Relaxed structures: R-3m CdCl2(0001) on P-3m1 TiS2(0001)

3 cells of CdCl2(0001) on 4 of TiS2(0001), with [1-100] along [11-20]; the film is strained by +2.6% and +2.6% in the plane and −2.5% along its normal. The learned potential PET-MAD placed the film on the substrate, for up to three pairs of terminations. DFT then relaxed up to 6 Å on each side of the interface, with the rest of the substrate held and the rest of the film rigid, and the same atoms of each slab alone.

The interface (12 Cd, 24 Cl, 32 S and 16 Ti atoms), relaxed in r2SCAN+rVV10:
84
Lattice="6.8243 0 0 -3.4122 5.9101 0 0 0 57.6" pbc="T T F"
S 1.704 0.979 7.282
S 5.116 0.979 7.282
S -0.002 3.934 7.282
S 3.41 3.934 7.282
Ti 1.701 2.942 8.693
Ti 5.113 2.942 8.693
Ti -0.005 5.897 8.693
Ti 3.407 5.897 8.693
S -0.002 1.965 10.098
S 3.411 1.965 10.098
S -1.708 4.92 10.098
S 1.704 4.92 10.098
S 1.706 0.985 13.008
S 5.118 0.985 13.008
S 0 3.94 13.008
S 3.412 3.94 13.008
Ti 0 0 14.415
Ti 3.412 0 14.415
Ti -1.706 2.955 14.415
Ti 1.706 2.955 14.415
S 0 1.97 15.821
S 3.412 1.97 15.821
S -1.706 4.925 15.821
S 1.706 4.925 15.821
S 1.706 0.985 18.732
S 5.118 0.985 18.732
S 0 3.94 18.732
S 3.412 3.94 18.732
Ti 0 0 20.138
Ti 3.412 0 20.138
Ti -1.706 2.955 20.138
Ti 1.706 2.955 20.138
S 0 1.97 21.545
S 3.412 1.97 21.545
S -1.706 4.925 21.545
S 1.706 4.925 21.545
S 1.709 0.993 24.456
S 5.121 0.995 24.459
S 0.001 3.951 24.455
S 3.417 3.953 24.456
Ti 3.414 0.021 25.867
Ti -1.69 2.965 25.865
Ti 1.707 2.96 25.856
Ti 3.412 5.903 25.871
S 0.009 1.974 27.266
S 3.419 1.988 27.264
S -1.703 4.936 27.281
S 1.7 4.934 27.267
Cl 2.885 0.994 30.513
Cl -0.529 2.993 30.513
Cl 2.907 4.946 30.51
Cd 0.619 1.009 31.899
Cd 4.03 2.98 31.902
Cd 0.618 4.949 31.902
Cl 5.169 1.01 33.272
Cl 1.756 2.98 33.272
Cl -1.656 4.95 33.285
Cl 0.623 1.012 36.203
Cl 4.036 2.982 36.203
Cl 0.623 4.952 36.203
Cd 5.173 1.013 37.591
Cd 1.761 2.983 37.591
Cd -1.651 4.953 37.591
Cl 2.899 1.014 38.979
Cl -0.513 2.984 38.979
Cl 2.899 4.954 38.979
Cl 5.173 1.012 41.847
Cl 1.761 2.982 41.847
Cl -1.651 4.952 41.847
Cd 2.898 1.013 43.235
Cd -0.514 2.983 43.235
Cd 2.898 4.953 43.235
Cl 0.624 1.014 44.623
Cl 4.036 2.984 44.623
Cl 0.624 4.954 44.623
Cl 2.896 1.014 47.534
Cl -0.516 2.984 47.534
Cl 2.896 4.955 47.534
Cd 0.622 1.015 48.922
Cd 4.034 2.985 48.922
Cd 0.622 4.955 48.922
Cl 5.171 1.016 50.318
Cl 1.758 2.986 50.318
Cl -1.654 4.955 50.318

The strained slab of R-3m CdCl2(0001) alone (12 Cd and 24 Cl atoms), relaxed in r2SCAN+rVV10:
36
Lattice="6.8243 0 0 -3.4122 5.9101 0 0 0 33.6" pbc="T T F"
Cl 2.895 1.011 6.887
Cl -0.518 2.981 6.887
Cl 2.895 4.951 6.887
Cd 0.622 1.012 8.278
Cd 4.034 2.982 8.278
Cd 0.622 4.952 8.278
Cl 5.172 1.013 9.663
Cl 1.76 2.983 9.663
Cl -1.652 4.953 9.663
Cl 0.623 1.012 12.598
Cl 4.036 2.982 12.598
Cl 0.623 4.952 12.598
Cd 5.173 1.013 13.986
Cd 1.761 2.983 13.986
Cd -1.651 4.953 13.986
Cl 2.899 1.014 15.374
Cl -0.513 2.984 15.374
Cl 2.899 4.954 15.374
Cl 5.173 1.012 18.242
Cl 1.761 2.982 18.242
Cl -1.651 4.952 18.242
Cd 2.898 1.013 19.63
Cd -0.514 2.983 19.63
Cd 2.898 4.953 19.63
Cl 0.624 1.014 21.018
Cl 4.036 2.984 21.018
Cl 0.624 4.954 21.018
Cl 2.896 1.014 23.929
Cl -0.516 2.984 23.929
Cl 2.896 4.955 23.929
Cd 0.622 1.015 25.317
Cd 4.034 2.985 25.317
Cd 0.622 4.955 25.317
Cl 5.171 1.016 26.713
Cl 1.758 2.986 26.713
Cl -1.654 4.955 26.713
